Relaxed structures from a DFT study of interstitial Au in Si (Fd-3m)

They can include metastable forms and reference structures, such as a clean host or a free molecule. Learned potentials proposed many of the starting structures, and made any amorphous part.

A periodic cell (AuSi216, net moment 1 μB), relaxed in HSE06:
217
Lattice="16.3327 0 0 0 0 16.3327 0 -16.3327 0" pbc="T T T"
Si 5.729 -15.241 0.349
Au 6.797 -1.016 0.334
Si 0.669 -15.636 0.671
Si 11.577 -15.644 0.684
Si 3.374 -12.891 0.685
Si 8.831 -12.908 0.676
Si 14.286 -12.917 0.678
Si 0.667 -10.19 0.674
Si 6.114 -10.191 0.676
Si 11.562 -10.199 0.676
Si 3.396 -7.477 0.681
Si 8.844 -7.482 0.68
Si 14.306 -7.5 0.677
Si 0.67 -4.757 0.68
Si 6.126 -4.768 0.687
Si 11.629 -4.824 0.681
Si 9.04 -2.171 0.724
Si 3.374 -2.021 0.67
Si 14.289 -2.034 0.681
Si 10.212 -14.264 2.022
Si 15.645 -14.28 2.039
Si 12.928 -11.555 2.039
Si 2.015 -11.537 2.038
Si 7.476 -11.548 2.04
Si 4.756 -8.836 2.043
Si 10.206 -8.84 2.041
Si 15.657 -8.841 2.042
Si 2.041 -6.11 2.04
Si 7.485 -6.131 2.05
Si 4.777 -3.372 2.028
Si 15.647 -3.395 2.044
Si 2.022 -0.666 2.039
Si 12.93 -0.678 2.046
Si 4.69 -14.209 2.115
Si 12.967 -6.16 2.051
Si 10.31 -3.519 2.097
Si 7.869 -1 2.439
Si 3.387 -15.66 3.418
Si 14.287 -15.643 3.403
Si 0.676 -12.921 3.399
Si 6.127 -12.895 3.425
Si 11.567 -12.915 3.398
Si 3.392 -10.194 3.401
Si 8.842 -10.197 3.404
Si 14.291 -10.199 3.4
Si 0.68 -7.472 3.4
Si 6.119 -7.483 3.408
Si 11.572 -7.489 3.407
Si 8.842 -4.787 3.429
Si 14.292 -4.759 3.407
Si 3.41 -4.743 3.391
Si 0.674 -2.032 3.405
Si 11.575 -2.034 3.418
Si 8.909 -15.568 3.473
Si 6.13 -2.11 3.5
Si 2.032 -14.284 4.768
Si 7.472 -14.258 4.787
Si 12.924 -14.283 4.761
Si 10.204 -11.559 4.762
Si 15.647 -11.563 4.761
Si 4.753 -11.545 4.773
Si 2.035 -8.834 4.762
Si 7.481 -8.839 4.768
Si 12.931 -8.846 4.767
Si 4.76 -6.114 4.761
Si 10.21 -6.139 4.778
Si 15.653 -6.116 4.766
Si 7.486 -3.455 4.831
Si 2.045 -3.391 4.759
Si 12.934 -3.396 4.773
Si 4.768 -0.674 4.775
Si 10.225 -0.665 4.791
Si 15.646 -0.671 4.765
Si 0.671 -15.644 6.127
Si 6.123 -15.642 6.134
Si 11.584 -15.644 6.145
Si 3.395 -12.92 6.123
Si 8.846 -12.909 6.137
Si 14.284 -12.922 6.119
Si 0.672 -10.196 6.118
Si 6.118 -10.192 6.131
Si 11.568 -10.204 6.127
Si 3.396 -7.473 6.118
Si 8.846 -7.492 6.137
Si 14.288 -7.477 6.124
Si 0.684 -4.754 6.121
Si 11.565 -4.757 6.128
Si 3.403 -2.037 6.128
Si 8.845 -2.034 6.131
Si 14.293 -2.034 6.13
Si 6.12 -4.801 6.168
Si 4.757 -14.279 7.486
Si 10.207 -14.281 7.488
Si 15.64 -14.282 7.483
Si 2.031 -11.556 7.478
Si 7.481 -11.551 7.49
Si 12.927 -11.565 7.486
Si 4.757 -8.828 7.483
Si 10.208 -8.848 7.492
Si 15.647 -8.838 7.484
Si 2.039 -6.116 7.484
Si 7.488 -6.141 7.511
Si 12.927 -6.117 7.486
Si 4.761 -3.402 7.491
Si 10.205 -3.394 7.491
Si 15.655 -3.397 7.483
Si 2.037 -0.673 7.483
Si 7.485 -0.674 7.491
Si 12.932 -0.676 7.492
Si 3.393 -15.641 8.843
Si 8.843 -15.64 8.846
Si 14.274 -15.64 8.841
Si 0.668 -12.915 8.837
Si 6.118 -12.914 8.843
Si 11.564 -12.92 8.848
Si 3.391 -10.19 8.834
Si 14.285 -10.198 8.844
Si 0.675 -7.475 8.844
Si 11.565 -7.477 8.847
Si 3.396 -4.757 8.847
Si 14.29 -4.755 8.843
Si 0.676 -2.032 8.843
Si 6.119 -2.033 8.847
Si 11.566 -2.033 8.849
Si 8.843 -10.2 8.854
Si 6.117 -7.481 8.855
Si 8.842 -4.756 8.851
Si 2.027 -14.275 10.193
Si 7.48 -14.275 10.2
Si 12.919 -14.282 10.21
Si 10.203 -11.564 10.21
Si 15.643 -11.558 10.206
Si 4.754 -11.545 10.19
Si 2.034 -8.835 10.205
Si 7.482 -8.828 10.201
Si 12.924 -8.839 10.207
Si 4.756 -6.116 10.208
Si 10.205 -6.114 10.208
Si 15.647 -6.116 10.206
Si 2.034 -3.397 10.203
Si 7.479 -3.392 10.208
Si 12.928 -3.395 10.205
Si 4.755 -0.67 10.201
Si 10.204 -0.669 10.205
Si 15.626 -0.672 10.183
Si 0.632 -15.631 11.523
Si 3.389 -12.904 11.544
Si 6.112 -10.172 11.541
Si 6.114 -15.633 11.551
Si 11.558 -15.642 11.573
Si 8.839 -12.921 11.568
Si 14.278 -12.917 11.567
Si 0.672 -10.196 11.565
Si 11.56 -10.199 11.566
Si 3.394 -7.474 11.568
Si 8.843 -7.474 11.566
Si 14.285 -7.476 11.566
Si 0.673 -4.753 11.567
Si 6.118 -4.754 11.567
Si 11.57 -4.755 11.565
Si 3.387 -2.028 11.557
Si 8.842 -2.028 11.564
Si 14.286 -2.032 11.563
Si 4.758 -14.253 12.895
Si 10.189 -14.291 12.939
Si 15.64 -14.276 12.924
Si 2.035 -11.554 12.925
Si 12.915 -11.561 12.928
Si 7.479 -11.514 12.881
Si 4.757 -8.831 12.927
Si 10.203 -8.835 12.925
Si 15.642 -8.839 12.928
Si 2.03 -6.117 12.927
Si 7.481 -6.116 12.928
Si 12.926 -6.115 12.929
Si 4.728 -3.414 12.92
Si 10.215 -3.382 12.92
Si 15.644 -3.394 12.926
Si 1.97 -0.668 12.859
Si 7.473 -0.663 12.914
Si 12.929 -0.67 12.925
Si 3.29 -15.584 14.163
Si 6.113 -12.851 14.227
Si 6.097 -2.03 14.25
Si 8.822 -15.654 14.311
Si 14.284 -15.639 14.287
Si 0.665 -12.909 14.286
Si 11.554 -12.924 14.291
Si 3.394 -10.191 14.289
Si 8.838 -10.191 14.28
Si 14.277 -10.199 14.286
Si 0.671 -7.478 14.288
Si 6.12 -7.474 14.291
Si 11.566 -7.48 14.285
Si 3.384 -4.762 14.3
Si 8.871 -4.763 14.267
Si 14.288 -4.756 14.288
Si 0.666 -2.026 14.281
Si 11.579 -2.034 14.289
Si 4.559 -0.625 15.512
Si 2.024 -14.264 15.648
Si 12.925 -14.277 15.65
Si 7.469 -14.182 15.573
Si 4.755 -11.551 15.648
Si 10.196 -11.554 15.646
Si 15.639 -11.552 15.648
Si 2.033 -8.833 15.649
Si 7.48 -8.836 15.649
Si 2.02 -3.393 15.649
Si 15.642 -0.669 15.648
Si 12.924 -8.839 15.65
Si 4.757 -6.118 15.654
Si 10.212 -6.125 15.654
Si 15.646 -6.12 15.65
Si 7.503 -3.433 15.652
Si 12.933 -3.402 15.656
Si 10.225 -0.68 15.661

A periodic cell (AuSi216, charge -1), relaxed in HSE06:
217
Lattice="16.3327 0 0 0 0 16.3327 0 -16.3327 0" pbc="T T T"
Si 6.126 -15.652 0.681
Si 0.698 -15.648 0.685
Si 3.405 -12.927 0.679
Si 8.822 -12.906 0.68
Si 14.296 -12.913 0.685
Si 0.684 -10.206 0.679
Si 6.119 -10.203 0.681
Si 11.569 -10.209 0.681
Si 3.409 -7.492 0.681
Si 8.843 -7.488 0.679
Si 14.292 -7.486 0.681
Si 0.706 -4.789 0.68
Si 6.123 -4.768 0.679
Si 11.565 -4.781 0.684
Si 3.402 -2.042 0.681
Si 8.83 -2.046 0.685
Si 11.489 -15.572 0.76
Si 14.372 -2.123 0.761
Si 4.763 -14.291 2.042
Si 15.649 -14.294 2.038
Si 2.041 -11.57 2.04
Si 7.473 -11.557 2.044
Si 12.929 -11.565 2.046
Si 4.764 -8.847 2.042
Si 10.208 -8.846 2.042
Si 15.653 -8.849 2.042
Si 2.055 -6.138 2.044
Si 7.487 -6.124 2.04
Si 12.931 -6.13 2.046
Si 4.765 -3.403 2.042
Si 10.211 -3.4 2.038
Si 2.047 -0.682 2.046
Si 7.481 -0.68 2.046
Si 10.137 -14.22 2.113
Si 15.724 -3.475 2.113
Si 12.93 -0.681 2.087
Si 3.405 -15.654 3.406
Si 8.822 -15.652 3.427
Si 14.296 -15.648 3.42
Si 0.678 -12.933 3.4
Si 6.122 -12.929 3.403
Si 11.569 -12.906 3.427
Si 3.402 -10.209 3.402
Si 8.846 -10.206 3.403
Si 14.29 -10.206 3.406
Si 0.682 -7.489 3.403
Si 6.126 -7.485 3.402
Si 11.57 -7.488 3.406
Si 3.405 -4.765 3.403
Si 8.85 -4.761 3.4
Si 14.291 -4.789 3.427
Si 0.706 -2.042 3.427
Si 6.123 -2.041 3.406
Si 11.565 -2.046 3.419
Si 2.041 -14.292 4.762
Si 7.473 -14.289 4.776
Si 12.929 -14.287 4.768
Si 4.762 -11.569 4.763
Si 10.206 -11.557 4.776
Si 15.651 -11.57 4.762
Si 2.042 -8.849 4.763
Si 7.486 -8.845 4.763
Si 12.93 -8.847 4.767
Si 4.766 -6.125 4.763
Si 10.209 -6.124 4.762
Si 15.655 -6.138 4.776
Si 2.055 -3.406 4.776
Si 7.487 -3.402 4.762
Si 12.931 -3.408 4.768
Si 4.764 -0.681 4.767
Si 10.203 -0.68 4.768
Si 15.657 -0.682 4.768
Si 0.684 -15.654 6.126
Si 6.119 -15.652 6.13
Si 11.569 -15.652 6.124
Si 3.402 -12.931 6.124
Si 8.846 -12.929 6.127
Si 14.29 -12.927 6.126
Si 0.68 -10.209 6.124
Si 6.125 -10.209 6.124
Si 11.569 -10.203 6.13
Si 3.403 -7.486 6.124
Si 8.847 -7.485 6.124
Si 14.292 -7.492 6.13
Si 0.682 -4.765 6.127
Si 6.126 -4.764 6.124
Si 11.57 -4.768 6.126
Si 3.409 -2.043 6.13
Si 8.843 -2.041 6.126
Si 14.292 -2.042 6.124
Si 4.764 -14.291 7.485
Si 10.208 -14.291 7.487
Si 15.653 -14.291 7.484
Si 2.042 -11.569 7.484
Si 7.486 -11.569 7.487
Si 12.93 -11.566 7.485
Si 4.764 -8.847 7.485
Si 10.207 -8.847 7.485
Si 15.653 -8.847 7.485
Si 2.042 -6.125 7.487
Si 7.486 -6.125 7.484
Si 12.93 -6.129 7.485
Si 4.764 -3.404 7.485
Si 10.208 -3.403 7.484
Si 15.653 -3.403 7.487
Si 2.045 -0.681 7.485
Si 7.482 -0.681 7.485
Si 12.93 -0.681 7.485
Si 3.409 -15.652 8.841
Si 8.843 -15.654 8.845
Si 14.292 -15.652 8.847
Si 0.682 -12.929 8.844
Si 6.126 -12.931 8.847
Si 11.57 -12.927 8.845
Si 3.403 -10.209 8.847
Si 8.847 -10.209 8.847
Si 14.292 -10.203 8.841
Si 0.68 -7.485 8.847
Si 6.125 -7.486 8.847
Si 11.569 -7.492 8.841
Si 3.402 -4.764 8.847
Si 8.846 -4.765 8.844
Si 14.29 -4.768 8.845
Si 0.684 -2.041 8.845
Si 6.119 -2.043 8.841
Si 11.569 -2.042 8.847
Si 2.055 -14.289 10.195
Si 7.487 -14.292 10.209
Si 12.931 -14.287 10.203
Si 4.766 -11.569 10.207
Si 10.209 -11.57 10.209
Si 15.655 -11.557 10.195
Si 2.042 -8.845 10.208
Si 7.486 -8.849 10.207
Si 12.93 -8.847 10.204
Si 4.762 -6.125 10.208
Si 10.206 -6.138 10.195
Si 15.651 -6.124 10.209
Si 2.041 -3.402 10.209
Si 7.473 -3.406 10.195
Si 12.929 -3.408 10.203
Si 4.764 -0.681 10.204
Si 10.203 -0.682 10.203
Si 15.657 -0.68 10.203
Si 0.706 -15.652 11.544
Si 14.291 -12.906 11.544
Si 11.569 -4.789 11.544
Si 8.822 -2.042 11.544
Si 6.123 -15.654 11.565
Si 11.565 -15.648 11.551
Si 3.405 -12.929 11.567
Si 8.85 -12.933 11.571
Si 0.682 -10.206 11.567
Si 6.126 -10.209 11.569
Si 11.57 -10.206 11.565
Si 3.402 -7.485 11.569
Si 8.846 -7.489 11.567
Si 14.29 -7.488 11.565
Si 0.678 -4.761 11.571
Si 6.122 -4.765 11.567
Si 3.405 -2.041 11.565
Si 14.296 -2.046 11.551
Si 4.765 -14.291 12.929
Si 10.211 -14.294 12.933
Si 15.724 -14.22 12.858
Si 2.055 -11.557 12.927
Si 7.487 -11.57 12.931
Si 12.931 -11.565 12.925
Si 4.764 -8.847 12.929
Si 10.208 -8.849 12.929
Si 15.653 -8.846 12.929
Si 2.041 -6.124 12.931
Si 7.473 -6.138 12.927
Si 12.929 -6.13 12.925
Si 10.136 -3.475 12.858
Si 4.762 -3.403 12.929
Si 15.649 -3.4 12.933
Si 2.047 -0.68 12.925
Si 7.481 -0.682 12.925
Si 12.93 -0.681 12.884
Si 14.372 -15.572 14.21
Si 11.488 -2.123 14.21
Si 3.402 -15.652 14.29
Si 8.83 -15.648 14.286
Si 0.706 -12.906 14.291
Si 6.123 -12.927 14.292
Si 11.565 -12.913 14.286
Si 3.409 -10.202 14.29
Si 8.843 -10.206 14.292
Si 14.292 -10.209 14.29
Si 0.684 -7.488 14.292
Si 6.119 -7.492 14.29
Si 11.569 -7.486 14.29
Si 3.405 -4.768 14.292
Si 8.822 -4.789 14.291
Si 14.296 -4.781 14.286
Si 0.698 -2.046 14.286
Si 6.126 -2.042 14.29
Si 2.047 -14.287 15.651
Si 7.481 -14.287 15.653
Si 12.93 -14.246 15.652
Si 4.764 -11.566 15.652
Si 10.203 -11.565 15.653
Si 15.657 -11.565 15.651
Si 2.045 -8.847 15.652
Si 7.482 -8.847 15.652
Si 12.93 -8.847 15.652
Si 4.764 -6.129 15.652
Si 10.203 -6.13 15.651
Si 15.657 -6.13 15.653
Si 2.047 -3.408 15.653
Si 7.481 -3.408 15.651
Si 12.93 -3.449 15.652
Si 4.764 -0.681 15.652
Si 10.162 -0.681 15.652
Au 12.931 -0.682 15.651
Si 15.698 -0.681 15.652
